Relaxed surfaces of Co7Ni2 (P-31m)

Miller indices refer to the conventional cell with roughly a = 4.2 Å, c = 6.0 Å. A slab's termination, or an adsorbate's site, needn't be the most stable one. Unless it was free, the lattice is the bulk crystal's, which may come from another functional.

A (2-1-11) slab (42 Co and 12 Ni atoms, net moment 78 μB), relaxed in PBEsol:
54
Lattice="7.3473 0 0 3.6737 6.365 0 0 0 24.0292" pbc="T T F"
Co 7.347 1.41 7.037
Ni 4.896 5.654 7.027
Ni 9.798 5.654 7.027
Co 2.445 1.414 7.059
Co 4.902 1.414 7.059
Co 3.674 3.538 7.06
Co 6.122 3.528 7.055
Co 8.572 3.528 7.055
Co 7.347 5.656 7.07
Co 1.222 0.719 8.995
Co 3.674 0.718 9.004
Co 6.125 0.719 8.995
Co 2.453 2.813 8.999
Co 4.895 2.813 8.999
Co 7.347 2.812 8.984
Co 3.674 4.947 8.995
Ni 6.117 4.95 9.011
Ni 8.577 4.95 9.011
Co 2.448 0.013 11.027
Co 4.899 0.013 11.027
Co 7.347 0.017 11.026
Co 1.221 2.115 11.015
Co 3.674 2.117 11.03
Co 6.126 2.115 11.015
Ni 2.451 4.247 11.014
Ni 4.897 4.247 11.014
Co 7.347 4.249 11.009
Co 2.448 1.404 13.002
Co 4.899 1.404 13.002
Co 7.347 1.401 13.003
Co 3.674 3.534 13.02
Ni 6.124 3.536 13.015
Ni 8.57 3.536 13.015
Co 4.895 5.667 13.015
Co 7.347 5.665 12.999
Co 9.8 5.667 13.015
Co 1.222 0.699 15.035
Co 3.674 0.7 15.025
Co 6.125 0.699 15.035
Ni 2.443 2.833 15.018
Ni 4.904 2.833 15.018
Co 7.347 2.835 15.034
Co 3.674 4.971 15.045
Co 6.126 4.97 15.03
Co 8.568 4.97 15.03
Co 2.445 0.003 16.971
Co 4.902 0.003 16.971
Co 7.347 0.008 16.992
Co 3.674 2.127 16.96
Ni 6.124 2.129 17.002
Ni 8.57 2.129 17.002
Co 7.347 4.245 16.969
Co 4.899 4.255 16.974
Co 9.796 4.255 16.974

A (0001) slab (14 Co and 4 Ni atoms, net moment 25.7 μB), relaxed in PBEsol with the first 6 atoms held:
18
Lattice="4.242 0 0 -2.121 3.6737 0 0 0 24.0104" pbc="T T F"
Co 2.831 0 10.999
Co 0.706 1.222 10.999
Co -1.415 2.452 10.999
Co 0 0 13.011
Ni 2.121 1.225 13.011
Ni 0 2.449 13.011
Ni 2.121 1.225 7.033
Ni 0 2.449 7.033
Co 0 0 7.069
Co 1.41 0 9.004
Co -0.705 1.221 9.004
Co 1.416 2.452 9.004
Co 1.414 0 15.042
Co -0.707 1.225 15.042
Co 1.414 2.449 15.042
Co 2.831 0 16.975
Co 0.705 1.222 16.975
Co -1.416 2.452 16.975

A (11-22) slab (42 Co and 12 Ni atoms, net moment 79.2 μB), relaxed in PBEsol:
54
Lattice="7.3473 0 0 0 7.349 0 0 0 22.6979" pbc="T T F"
Ni 2.432 0.007 7.057
Ni 4.916 0.007 7.057
Co 0 2.454 7.06
Co 2.456 2.478 7.08
Co 4.891 2.478 7.08
Co 0 4.893 7.052
Co 2.455 4.885 7.067
Co 4.892 4.885 7.067
Co 0 7.323 7.086
Ni 1.224 1.226 8.74
Co 3.674 1.226 8.719
Ni 6.124 1.226 8.74
Co 1.221 3.683 8.725
Co 3.674 3.692 8.742
Co 6.126 3.683 8.725
Co 1.227 6.114 8.733
Co 3.674 6.123 8.729
Co 6.12 6.114 8.733
Co 0 2.441 10.499
Ni 2.449 2.448 10.489
Ni 4.899 2.448 10.489
Co 0 4.905 10.485
Co 2.448 4.91 10.488
Co 4.899 4.91 10.488
Co 0 7.337 10.502
Co 2.451 7.338 10.5
Co 4.897 7.338 10.5
Co 1.225 1.211 12.21
Co 3.674 1.216 12.213
Co 6.122 1.211 12.21
Ni 1.225 3.673 12.209
Co 3.674 3.68 12.199
Ni 6.122 3.673 12.209
Co 1.223 6.132 12.198
Co 3.674 6.133 12.196
Co 6.124 6.132 12.198
Co 2.446 0.008 13.965
Co 4.901 0.008 13.965
Co 0 2.429 13.956
Co 2.452 2.438 13.973
Co 4.895 2.438 13.973
Co 0 4.895 13.978
Ni 2.45 4.896 13.958
Ni 4.897 4.896 13.958
Co 0 7.348 13.968
Co 1.218 1.237 15.631
Co 3.674 1.229 15.646
Co 6.129 1.237 15.631
Co 1.218 3.643 15.617
Co 6.13 3.643 15.617
Co 3.674 3.667 15.638
Ni 1.242 6.114 15.641
Co 3.674 6.147 15.612
Ni 6.105 6.114 15.641

A (3-1-21) slab (56 Co and 16 Ni atoms, net moment 104.3 μB), relaxed in PBEsol:
72
Lattice="7.349 0 0 1.2278 9.4069 0 0 0 24.3913" pbc="T T F"
Ni 1.231 8.405 7.097
Co 3.682 8.398 7.128
Co 6.128 8.405 7.13
Co 2.448 6.371 7.532
Co 4.911 6.374 7.524
Co 7.353 6.374 7.521
Ni 3.675 4.305 7.927
Co 6.126 4.306 7.941
Co 1.223 4.304 7.958
Co 2.454 2.246 8.394
Ni 4.899 2.24 8.352
Co 7.35 2.25 8.383
Co 1.229 0.198 8.773
Co 3.668 0.175 8.775
Co 6.127 0.191 8.782
Ni 1.226 7.504 9.275
Co 3.689 7.503 9.27
Co 6.112 7.492 9.27
Ni 2.457 5.412 9.725
Co 4.914 5.417 9.709
Co 7.337 5.406 9.703
Co 3.678 3.339 10.143
Co 6.136 3.345 10.145
Co 1.217 3.333 10.153
Co 2.436 1.275 10.611
Ni 4.9 1.276 10.608
Co 7.364 1.283 10.614
Co 2.464 8.628 11.064
Co 4.896 8.62 11.069
Ni 7.353 8.616 11.069
Co 1.235 6.541 11.524
Co 3.69 6.548 11.536
Co 6.122 6.532 11.526
Ni 2.454 4.463 11.977
Co 4.912 4.475 11.978
Co 7.342 4.462 11.97
Co 1.216 2.382 12.414
Ni 3.674 2.394 12.414
Co 6.135 2.395 12.421
Co 2.439 0.309 12.856
Co 4.893 0.317 12.867
Co 7.355 0.326 12.866
Co 2.46 7.644 13.322
Co 4.892 7.636 13.327
Ni 7.352 7.648 13.322
Ni 1.228 5.581 13.784
Co 3.693 5.582 13.78
Co 6.113 5.574 13.777
Co 2.45 3.518 14.248
Co 4.912 3.524 14.238
Co 7.341 3.512 14.246
Co 1.214 1.44 14.682
Ni 3.671 1.445 14.666
Co 6.14 1.451 14.689
Co 1.244 8.772 15.122
Co 3.667 8.761 15.122
Ni 6.13 8.76 15.116
Co 2.461 6.682 15.616
Co 4.899 6.659 15.618
Co 7.35 6.666 15.61
Ni 1.23 4.617 16.04
Co 3.675 4.611 15.997
Co 6.128 4.607 16.008
Co 4.905 2.553 16.433
Co 7.351 2.551 16.45
Ni 2.453 2.552 16.465
Co 1.217 0.483 16.867
Co 3.681 0.486 16.859
Co 6.124 0.483 16.87
Co 1.228 7.859 17.261
Co 3.674 7.866 17.264
Ni 6.125 7.859 17.294

A (2-1-12) slab (42 Co and 12 Ni atoms, net moment 78.5 μB), relaxed in PBEsol with the first 24 atoms held:
54
Lattice="7.3473 0 0 0 7.349 0 0 0 23.8302" pbc="T T F"
Co 0 1.624 9.892
Co 2.452 1.626 9.889
Co 4.896 1.626 9.889
Ni 1.225 3.676 10.474
Co 3.674 3.676 10.474
Ni 6.123 3.676 10.474
Co 0 5.729 11.056
Co 2.452 5.726 11.059
Co 4.896 5.726 11.059
Co 1.222 0.402 11.621
Co 3.674 0.399 11.624
Co 6.125 0.402 11.621
Co 0 2.452 12.206
Ni 2.449 2.452 12.206
Ni 4.898 2.452 12.206
Co 1.222 4.502 12.791
Co 3.674 4.505 12.788
Co 6.125 4.502 12.791
Co 0 6.524 13.356
Co 2.452 6.527 13.353
Co 4.896 6.527 13.353
Ni 1.225 1.228 13.938
Co 3.674 1.228 13.938
Ni 6.123 1.228 13.938
Ni 1.22 6.154 7.096
Co 3.674 6.19 7.143
Ni 6.127 6.154 7.096
Co 0 0.809 7.625
Co 2.438 0.812 7.647
Co 4.909 0.812 7.647
Co 1.218 2.842 8.19
Co 3.674 2.841 8.204
Co 6.129 2.842 8.19
Co 0 4.864 8.71
Ni 2.449 4.864 8.709
Ni 4.898 4.864 8.709
Co 1.222 6.946 9.315
Co 3.674 6.946 9.325
Co 6.125 6.946 9.315
Co 0 3.289 14.532
Co 2.45 3.293 14.526
Co 4.897 3.293 14.526
Co 1.224 5.327 15.125
Co 3.674 5.335 15.125
Co 6.124 5.327 15.125
Co 0 0.018 15.632
Ni 2.449 0.014 15.664
Ni 4.898 0.014 15.664
Co 3.674 2.045 16.184
Co 1.221 2.058 16.195
Co 6.126 2.058 16.195
Co 0 4.043 16.727
Co 2.452 4.048 16.717
Co 4.895 4.048 16.717

A (10-10) slab (21 Co and 6 Ni atoms, net moment 39.2 μB), relaxed in PBEsol:
27
Lattice="4.242 0 0 0 6.0012 0 0 0 23.8164" pbc="T T F"
Ni 0 0 7.08
Co 1.42 1.998 7.127
Co 2.822 4.003 7.127
Co 2.121 0 8.197
Co 3.535 2.006 8.188
Co 0.707 3.995 8.188
Ni 0 0 9.459
Co 1.419 2.017 9.463
Co 2.823 3.984 9.463
Ni 2.121 0 10.684
Co 3.538 2.011 10.675
Co 0.704 3.99 10.675
Co 0 0 11.908
Co 1.409 2.015 11.908
Co 2.833 3.986 11.908
Ni 2.121 0 13.132
Co 3.538 2.011 13.141
Co 0.704 3.99 13.141
Ni 0 0 14.357
Co 1.419 2.017 14.353
Co 2.823 3.984 14.353
Co 2.121 0 15.619
Co 3.535 2.006 15.629
Co 0.707 3.995 15.629
Ni 0 0 16.737
Co 1.42 1.998 16.69
Co 2.822 4.003 16.69

A (10-11) slab (28 Co and 8 Ni atoms, net moment 52.2 μB), relaxed in PBEsol with the first 12 atoms held:
36
Lattice="4.242 0 0 2.121 7.0363 0 0 0 25.5205" pbc="T T F"
Ni 2.121 1.922 11.192
Co 1.415 4.278 11.195
Co 4.952 6.603 11.185
Co 4.242 1.282 12.236
Co 3.536 3.636 12.244
Co 2.827 5.965 12.228
Ni 2.121 0.643 13.28
Co 1.411 2.998 13.286
Co 4.948 5.323 13.276
Ni 4.242 0.004 14.325
Co 3.536 2.36 14.329
Co 2.831 4.685 14.319
Co 2.813 2.123 7.145
Ni 2.146 4.487 7.102
Co 5.639 6.825 7.131
Co 0.709 1.48 8.019
Ni 4.245 3.83 8.022
Co 3.529 6.195 8.007
Co 2.817 0.836 9.108
Co 2.114 3.206 9.095
Co 5.645 5.55 9.101
Co 0.709 0.204 10.113
Ni 4.245 2.561 10.134
Co 3.536 4.916 10.134
Co 1.415 1.72 15.403
Co 4.946 4.047 15.388
Co 4.242 6.403 15.385
Co 3.543 1.087 16.411
Co 2.838 3.409 16.409
Ni 2.136 5.764 16.406
Co 1.422 0.44 17.499
Co 4.949 2.766 17.513
Ni 4.249 5.13 17.521
Co 2.84 2.136 18.405
Co 2.129 4.464 18.377
Co 5.683 6.853 18.391

A (10-11) slab (28 Co and 8 Ni atoms, net moment 52.2 μB), relaxed in PBEsol:
36
Lattice="4.242 0 0 2.121 7.0363 0 0 0 25.5205" pbc="T T F"
Co 3.543 1.067 7.127
Co 2.836 3.399 7.14
Ni 2.101 5.746 7.107
Co 1.412 0.428 8.007
Co 4.962 2.768 8.017
Co 4.22 5.115 8.045
Co 2.817 2.118 9.107
Ni 2.102 4.476 9.118
Co 5.647 6.833 9.108
Co 0.713 1.484 10.12
Ni 4.243 3.837 10.142
Co 3.54 6.201 10.141
Co 2.827 0.843 11.196
Co 2.121 3.202 11.204
Co 5.659 5.554 11.216
Co 0.708 0.208 12.23
Ni 4.242 2.56 12.231
Co 3.536 4.917 12.237
Ni 2.121 1.923 13.29
Co 1.413 4.274 13.29
Co 4.948 6.602 13.284
Co 4.242 1.281 14.317
Co 3.536 3.64 14.324
Co 2.825 5.965 14.305
Ni 2.12 0.646 15.378
Co 1.408 2.999 15.401
Co 4.944 5.318 15.38
Ni 0.019 0.006 16.402
Co 3.546 2.365 16.413
Co 2.837 4.686 16.413
Co 1.401 1.715 17.504
Co 4.951 4.055 17.514
Co 4.264 6.404 17.476
Co 3.527 1.084 18.381
Co 2.82 3.416 18.394
Ni 2.141 5.773 18.414

A (2-1-13) slab (49 Co and 14 Ni atoms, net moment 91.4 μB), relaxed in PBEsol:
63
Lattice="7.3473 0 0 3.6737 8.7465 0 0 0 23.7089" pbc="T T F"
Co 2.449 0.354 7.123
Co 4.898 0.354 7.123
Co 7.347 0.365 7.114
Co 3.674 5.702 7.626
Ni 6.125 5.67 7.566
Ni 8.569 5.67 7.566
Co 1.219 2.218 7.994
Co 3.674 2.215 8.014
Co 6.128 2.218 7.994
Co 4.899 7.547 8.429
Co 7.347 7.534 8.421
Co 9.796 7.547 8.429
Ni 2.45 4.102 8.901
Ni 4.897 4.102 8.901
Co 7.347 4.104 8.901
Co 2.452 0.688 9.418
Co 4.895 0.688 9.418
Co 7.347 0.695 9.413
Co 3.674 6.004 9.93
Co 6.124 6.001 9.921
Co 8.57 6.001 9.921
Ni 1.228 2.582 10.402
Co 3.674 2.582 10.391
Ni 6.119 2.582 10.402
Co 4.895 7.876 10.875
Co 7.347 7.87 10.869
Co 9.799 7.876 10.875
Co 2.45 4.469 11.375
Co 4.897 4.469 11.375
Co 7.347 4.468 11.362
Ni 2.45 1.032 11.854
Ni 4.897 1.032 11.854
Co 7.347 1.032 11.854
Co 3.674 6.341 12.347
Co 6.124 6.341 12.334
Co 8.571 6.341 12.334
Co 3.674 2.94 12.84
Co 6.126 2.934 12.834
Co 8.569 2.934 12.834
Ni 4.902 8.228 13.307
Co 7.347 8.228 13.318
Ni 9.793 8.228 13.307
Co 2.45 4.809 13.788
Co 4.897 4.809 13.788
Co 7.347 4.806 13.779
Co 2.452 1.375 14.291
Co 4.895 1.375 14.291
Co 7.347 1.369 14.296
Co 3.674 6.706 14.808
Ni 6.124 6.708 14.808
Ni 8.571 6.708 14.808
Co 3.674 3.275 15.288
Co 6.122 3.263 15.28
Co 8.573 3.263 15.28
Co 4.893 8.591 15.715
Co 7.347 8.594 15.695
Co 9.802 8.591 15.715
Ni 2.452 5.14 16.143
Ni 4.896 5.14 16.143
Co 7.347 5.108 16.083
Co 2.449 1.709 16.586
Co 4.898 1.709 16.586
Co 7.347 1.698 16.595

A (2-1-12) slab (42 Co and 12 Ni atoms, net moment 78.7 μB), relaxed in PBEsol:
54
Lattice="7.3473 0 0 0 7.349 0 0 0 23.8502" pbc="T T F"
Co 1.217 2.883 7.131
Co 3.674 2.883 7.146
Co 6.13 2.883 7.131
Ni 2.45 4.894 7.625
Ni 4.897 4.894 7.625
Co 0 4.882 7.676
Co 1.228 6.931 8.197
Co 3.674 6.935 8.176
Co 6.119 6.931 8.197
Co 0 1.602 8.71
Co 2.445 1.589 8.704
Co 4.902 1.589 8.704
Ni 1.234 3.668 9.342
Co 3.674 3.663 9.323
Ni 6.113 3.668 9.342
Co 0 5.742 9.914
Co 2.453 5.742 9.894
Co 4.894 5.742 9.894
Co 1.219 0.403 10.47
Co 3.674 0.399 10.465
Co 6.128 0.403 10.47
Co 0 2.45 11.047
Ni 2.451 2.444 11.056
Ni 4.896 2.444 11.056
Co 3.674 4.499 11.643
Co 1.226 4.495 11.657
Co 6.122 4.495 11.657
Co 0 6.53 12.207
Co 2.448 6.534 12.193
Co 4.899 6.534 12.193
Ni 1.222 1.236 12.794
Co 3.674 1.23 12.803
Ni 6.125 1.236 12.794
Co 0 3.281 13.385
Co 2.455 3.277 13.38
Co 4.893 3.277 13.38
Co 3.674 5.286 13.936
Co 1.22 5.286 13.956
Co 6.127 5.286 13.956
Co 0 0.016 14.527
Ni 2.439 0.011 14.509
Ni 4.908 0.011 14.509
Co 1.229 2.09 15.147
Co 3.674 2.077 15.14
Co 6.119 2.09 15.147
Co 0 4.094 15.675
Co 2.446 4.098 15.653
Co 4.902 4.098 15.653
Ni 1.224 6.135 16.226
Co 3.674 6.146 16.174
Ni 6.124 6.135 16.226
Co 0 0.797 16.704
Co 2.456 0.796 16.719
Co 4.891 0.796 16.719

A (11-20) slab (35 Co and 10 Ni atoms, net moment 65.4 μB), relaxed in PBEsol with the first 15 atoms held:
45
Lattice="6.0012 0 0 0 7.3473 0 0 0 23.9194" pbc="T T F"
Co 0 0 10.546
Ni 0 2.449 10.546
Ni 0 4.898 10.546
Co 3.989 1.222 11.252
Co 3.989 3.674 11.256
Co 3.989 6.125 11.252
Co 2.012 0 11.958
Co 2.012 2.452 11.962
Co 2.012 4.896 11.962
Ni 0 1.225 12.667
Co 0 3.674 12.667
Ni 0 6.123 12.667
Co 3.989 0 13.377
Co 3.989 2.452 13.373
Co 3.989 4.896 13.373
Co 3.959 1.227 7.116
Co 3.999 3.674 7.115
Co 3.959 6.121 7.116
Co 2.003 0 7.774
Co 2.012 2.448 7.778
Co 2.012 4.899 7.778
Ni 0.003 1.231 8.378
Co 0.008 3.674 8.399
Ni 0.003 6.116 8.378
Co 3.999 0 9.126
Co 3.997 2.45 9.128
Co 3.997 4.897 9.128
Co 2.01 1.223 9.839
Co 2.019 3.674 9.845
Co 2.01 6.124 9.839
Co 2.017 1.221 14.077
Co 2.017 3.674 14.075
Co 2.017 6.126 14.077
Co 5.992 0 14.791
Ni 5.985 2.447 14.777
Ni 5.985 4.9 14.777
Co 3.988 1.225 15.51
Co 3.988 6.122 15.51
Co 3.995 3.674 15.552
Co 1.979 0 16.15
Co 1.988 2.444 16.139
Co 1.988 4.903 16.139
Ni 0.027 1.225 16.826
Co 0.053 3.674 16.798
Ni 0.027 6.122 16.826

A (10-14) slab (56 Co and 16 Ni atoms, net moment 104.2 μB), relaxed in PBEsol with the first 27 atoms held:
72
Lattice="4.242 0 0 0 15.8728 0 0 0 26.0351" pbc="T T F"
Ni 2.121 1.135 11.166
Co 3.532 6.431 11.177
Co 0.706 11.71 11.156
Ni 0 0.002 11.629
Co 1.415 5.299 11.639
Co 2.831 10.579 11.618
Co 3.536 4.161 12.104
Co 0.706 9.448 12.08
Co 2.121 14.741 12.092
Co 2.827 8.31 12.545
Co 1.411 3.03 12.566
Ni 0 13.607 12.555
Co 3.536 1.898 13.028
Co 0.71 7.178 13.007
Ni 2.121 12.473 13.018
Co 1.415 0.76 13.493
Co 2.827 6.047 13.469
Co 0 11.34 13.481
Co 0.706 4.909 13.934
Ni 2.121 10.206 13.944
Co 3.532 15.501 13.955
Co 2.831 3.777 14.396
Ni 0 9.072 14.407
Co 1.415 14.37 14.417
Co 0.706 2.646 14.858
Co 2.121 7.939 14.87
Co 3.536 13.232 14.882
Co 1.398 0.68 7.145
Co 3.51 15.527 7.54
Ni 2.109 10.183 7.578
Co 4.23 9.077 8.037
Co 1.4 14.358 7.999
Ni 2.117 7.934 8.419
Co 3.523 13.244 8.414
Co 0.688 2.57 8.483
Co 2.833 1.521 8.832
Co 1.417 12.106 8.849
Ni 4.24 6.812 8.875
Co 0.698 0.357 9.323
Co 3.558 10.984 9.282
Co 2.128 5.699 9.367
Ni 0.017 4.546 9.747
Co 1.415 9.838 9.787
Co 2.826 15.121 9.763
Ni 2.139 3.422 10.19
Co 3.54 8.694 10.246
Co 0.695 13.964 10.235
Co 4.24 2.297 10.711
Co 1.415 7.553 10.704
Co 2.817 12.845 10.683
Co 2.826 1.519 15.33
Ni 0.006 6.79 15.324
Co 1.419 12.103 15.356
Co 0.705 0.369 15.789
Ni 2.117 5.657 15.838
Co 3.538 10.986 15.806
Co 0.004 4.524 16.26
Co 1.412 9.823 16.273
Co 2.804 15.099 16.291
Ni 2.129 3.402 16.715
Co 3.534 8.702 16.712
Co 0.698 13.964 16.724
Ni 0.01 2.278 17.156
Co 1.402 7.542 17.2
Co 2.831 12.851 17.158
Co 2.139 1.129 17.537
Co 3.548 6.481 17.57
Co 0.711 11.704 17.603
Ni 0.016 0.023 17.995
Co 2.833 10.583 18.04
Co 0.725 9.419 18.488
Co 2.827 8.394 18.889

A (21-30) slab (56 Co and 16 Ni atoms, net moment 104.6 μB), relaxed in PBEsol:
72
Lattice="6.0012 0 0 0 11.2232 0 0 0 24.669" pbc="T T F"
Ni 5.992 6.371 7.118
Co 3.936 10.139 7.142
Co 1.998 2.649 7.157
Co 2.013 0.256 7.56
Co 0.007 4 7.562
Co 4.038 7.74 7.554
Ni 5.993 1.602 7.943
Co 4.001 5.344 7.986
Co 2.006 9.082 7.986
Co 4.003 2.949 8.368
Co 2.022 6.699 8.395
Ni 0.006 10.425 8.357
Co 4.003 0.556 8.815
Co 2.008 4.315 8.802
Co 0.01 8.033 8.829
Co 2.006 1.875 9.328
Ni 0.006 5.614 9.337
Co 4.001 9.353 9.323
Ni 0.001 3.193 9.803
Co 3.992 6.952 9.793
Co 2.016 10.689 9.79
Co 5.999 0.793 10.24
Co 3.982 4.534 10.243
Co 2.021 8.278 10.25
Co 3.985 2.138 10.708
Co 2.016 5.881 10.71
Ni 0.005 9.62 10.708
Co 2.007 3.482 11.169
Ni 6 7.221 11.177
Co 3.986 10.966 11.172
Co 2.009 1.072 11.649
Co 5.99 4.808 11.642
Co 3.989 8.556 11.654
Ni 0 2.401 12.108
Co 3.99 6.144 12.106
Co 2.017 9.89 12.115
Ni 0 0.004 12.561
Co 3.985 3.739 12.554
Co 2.011 7.484 12.563
Co 3.992 1.333 13.02
Co 2.012 5.072 13.015
Co 0.011 8.82 13.027
Co 2.015 2.662 13.497
Ni 0.002 6.407 13.492
Co 3.995 10.146 13.5
Co 2.016 0.267 13.961
Ni 5.996 4.008 13.961
Co 3.985 7.747 13.959
Co 0.002 1.612 14.429
Co 3.981 5.351 14.419
Co 2.019 9.095 14.426
Co 3.985 2.939 14.879
Co 2.01 6.676 14.876
Ni 6 10.435 14.866
Co 3.995 0.53 15.341
Co 2 4.275 15.346
Ni 5.995 8.015 15.332
Co 5.991 5.595 15.84
Co 1.998 1.849 15.854
Co 3.993 9.313 15.867
Ni 5.996 3.203 16.312
Co 3.98 6.929 16.274
Co 1.998 10.68 16.301
Ni 0.008 0.803 16.726
Co 3.995 4.546 16.683
Co 2.001 8.285 16.683
Co 3.988 2.149 17.109
Co 1.963 5.888 17.115
Co 5.994 9.628 17.107
Co 2.065 3.49 17.527
Co 4.003 10.979 17.512
Ni 0.009 7.257 17.551

A (10-14) slab (56 Co and 16 Ni atoms, net moment 104.1 μB), relaxed in PBEsol with the first 33 atoms held:
72
Lattice="4.242 0 0 0 15.8728 0 0 0 26.9718" pbc="T T F"
Ni 2.121 3.403 11.177
Co 3.536 8.7 11.187
Co 0.71 13.98 11.166
Co 0 2.269 11.64
Co 2.827 12.849 11.628
Co 1.415 7.562 11.651
Ni 2.121 1.135 12.103
Co 3.532 6.431 12.113
Co 0.706 11.71 12.093
Ni 0 0.002 12.566
Co 1.415 5.299 12.575
Co 2.831 10.579 12.555
Co 3.536 4.161 13.04
Co 0.706 9.448 13.017
Co 2.121 14.741 13.029
Co 1.411 3.03 13.502
Co 2.827 8.31 13.482
Ni 0 13.607 13.492
Co 0.71 7.178 13.944
Co 3.536 1.898 13.964
Ni 2.121 12.473 13.955
Co 1.415 0.76 14.429
Co 2.827 6.047 14.406
Co 0 11.34 14.418
Co 0.706 4.909 14.871
Ni 2.121 10.206 14.881
Co 3.532 15.501 14.891
Co 2.831 3.777 15.333
Ni 0 9.072 15.344
Co 1.415 14.37 15.353
Co 0.706 2.646 15.795
Co 2.121 7.939 15.807
Co 3.536 13.232 15.818
Ni 4.218 13.597 7.139
Co 2.102 12.471 7.59
Ni 4.23 11.33 7.973
Co 1.406 0.683 8.062
Ni 2.112 10.202 8.427
Co 3.529 15.526 8.436
Co 4.236 9.084 8.928
Co 1.43 14.364 8.853
Co 3.533 13.244 9.333
Co 0.701 2.57 9.412
Ni 2.119 7.941 9.358
Co 2.835 1.538 9.766
Ni 4.24 6.812 9.82
Co 1.415 12.086 9.799
Co 0.695 0.365 10.254
Co 2.122 5.695 10.311
Co 3.534 10.953 10.259
Ni 0.005 4.533 10.688
Co 1.406 9.823 10.712
Co 2.824 15.133 10.702
Co 2.826 1.503 16.272
Ni 0.007 6.794 16.261
Co 1.416 12.11 16.294
Co 0.713 0.375 16.697
Co 3.538 10.988 16.739
Ni 2.117 5.67 16.778
Co 0.012 4.533 17.143
Co 2.83 15.111 17.142
Co 1.413 9.829 17.207
Ni 2.14 3.411 17.557
Co 3.537 8.71 17.647
Co 0.707 13.976 17.609
Co 1.404 7.552 18.141
Co 2.836 12.855 18.072
Co 3.552 6.49 18.503
Co 0.711 11.712 18.537
Co 2.836 10.594 18.975
Co 0.729 9.432 19.425
Co 2.833 8.403 19.826

A (11-20) slab (35 Co and 10 Ni atoms, net moment 65.7 μB), relaxed in PBEsol:
45
Lattice="6.0012 0 0 0 7.3473 0 0 0 23.9237" pbc="T T F"
Co 1.986 0 7.14
Co 1.992 2.455 7.141
Co 1.992 4.892 7.141
Ni 6 1.221 7.749
Ni 6 6.126 7.749
Co 0.014 3.674 7.791
Co 3.998 0 8.371
Co 3.992 2.456 8.371
Co 3.992 4.892 8.371
Co 2.012 1.224 9.145
Co 2.012 6.123 9.145
Co 2.013 3.674 9.156
Co 5.999 0 9.841
Ni 0 2.443 9.854
Ni 0 4.904 9.854
Co 3.985 1.222 10.517
Co 3.992 3.674 10.516
Co 3.985 6.125 10.517
Co 2.007 0 11.274
Co 2.011 2.449 11.283
Co 2.011 4.898 11.283
Ni 0 1.218 11.962
Co 0 3.674 11.962
Ni 0 6.129 11.962
Co 3.994 0 12.649
Co 3.99 2.449 12.641
Co 3.99 4.898 12.641
Co 2.016 1.222 13.406
Co 2.009 3.674 13.407
Co 2.016 6.125 13.406
Co 0.002 0 14.083
Ni 0 2.443 14.069
Ni 0 4.904 14.069
Co 3.99 1.224 14.779
Co 3.988 3.674 14.768
Co 3.99 6.123 14.779
Co 2.004 0 15.553
Co 2.009 2.456 15.552
Co 2.009 4.892 15.552
Co 5.987 3.674 16.132
Ni 0.002 1.221 16.175
Ni 0.002 6.126 16.175
Co 4.015 0 16.783
Co 4.01 2.455 16.783
Co 4.01 4.892 16.783

A (20-21) slab (42 Co and 12 Ni atoms, net moment 78.8 μB), relaxed in PBEsol with the first 21 atoms held:
54
Lattice="4.242 0 0 2.121 12.552 0 0 0 24.5526" pbc="T T F"
Co 2.827 2.382 10.517
Co 3.532 6.587 10.526
Ni 4.242 10.76 10.523
Co 3.536 0.131 11.114
Ni 4.242 4.305 11.108
Co 4.952 8.478 11.105
Co 0.706 2.022 11.693
Co 1.415 6.229 11.695
Co 2.121 10.402 11.694
Ni 2.121 3.946 12.279
Co 2.827 8.12 12.273
Co 3.532 12.325 12.283
Co 2.831 1.664 12.861
Co 3.536 5.87 12.87
Ni 4.242 10.043 12.865
Co 4.948 7.76 13.449
Co 4.242 3.588 13.45
Co 5.657 11.968 13.451
Co 0.706 1.307 14.03
Co 1.411 5.512 14.039
Ni 2.121 9.685 14.036
Ni 2.119 11.793 7.115
Co 1.429 7.664 7.157
Co 1.422 1.14 7.705
Ni 2.154 5.406 7.69
Co 2.822 9.55 7.67
Co 3.529 7.291 8.157
Co 4.242 11.483 8.196
Co 2.796 3.102 8.259
Co 3.536 0.854 8.734
Ni 4.243 5.015 8.745
Co 4.955 9.224 8.711
Co 0.699 2.758 9.295
Co 1.399 6.944 9.36
Ni 2.114 11.114 9.363
Co 1.423 0.492 9.95
Co 2.112 4.661 9.93
Co 2.834 8.824 9.928
Ni 2.128 3.234 14.608
Co 2.839 7.416 14.622
Co 3.536 11.615 14.617
Co 2.84 0.952 15.192
Co 3.54 5.131 15.266
Co 4.255 9.302 15.26
Ni 4.236 2.876 15.838
Co 4.95 7.046 15.805
Co 5.642 11.229 15.819
Co 1.444 4.801 16.312
Ni 2.127 8.965 16.344
Co 0.715 0.598 16.385
Co 2.107 2.475 16.835
Co 2.797 6.704 16.824
Co 3.518 10.923 16.844
Co 2.833 0.232 17.41

A (20-21) slab (42 Co and 12 Ni atoms, net moment 79.1 μB), relaxed in PBEsol:
54
Lattice="4.242 0 0 2.121 12.552 0 0 0 23.9797" pbc="T T F"
Co 3.56 7.984 7.149
Ni 4.269 12.191 7.12
Co 2.865 3.775 7.162
Co 3.526 1.538 7.658
Co 4.214 5.73 7.666
Co 4.927 9.917 7.68
Co 0.719 3.476 8.178
Co 1.415 7.664 8.171
Ni 2.132 11.827 8.177
Co 1.402 1.233 8.704
Ni 2.107 5.402 8.712
Co 2.826 9.565 8.725
Co 2.826 3.093 9.368
Co 3.527 7.295 9.371
Co 4.228 11.484 9.352
Co 3.538 0.844 9.934
Ni 4.243 5.021 9.945
Co 4.942 9.191 9.93
Co 0.717 2.744 10.524
Co 1.419 6.944 10.524
Ni 2.12 11.115 10.534
Co 1.415 0.504 11.101
Co 2.124 4.674 11.114
Co 2.825 8.842 11.097
Co 2.832 2.379 11.701
Co 3.535 6.588 11.712
Ni 4.242 10.762 11.701
Co 3.531 0.134 12.279
Ni 4.242 4.303 12.279
Co 4.949 8.477 12.267
Co 0.706 2.009 12.879
Co 1.417 6.223 12.882
Co 2.118 10.391 12.866
Ni 2.122 3.95 13.446
Co 2.822 8.121 13.456
Co 3.525 12.321 13.455
Co 2.825 1.669 14.046
Co 3.542 5.874 14.05
Ni 4.241 10.044 14.035
Co 4.256 3.58 14.628
Co 4.957 7.77 14.608
Co 5.658 11.972 14.612
Co 0.719 1.28 15.276
Co 1.416 5.5 15.255
Ni 2.135 9.663 15.268
Ni 2.11 3.237 15.803
Co 2.827 7.4 15.809
Co 3.523 11.589 15.802
Co 2.837 0.975 16.322
Co 3.557 5.148 16.299
Co 4.27 9.335 16.314
Co 4.924 7.081 16.83
Co 5.619 11.29 16.817
Ni 4.215 2.874 16.86
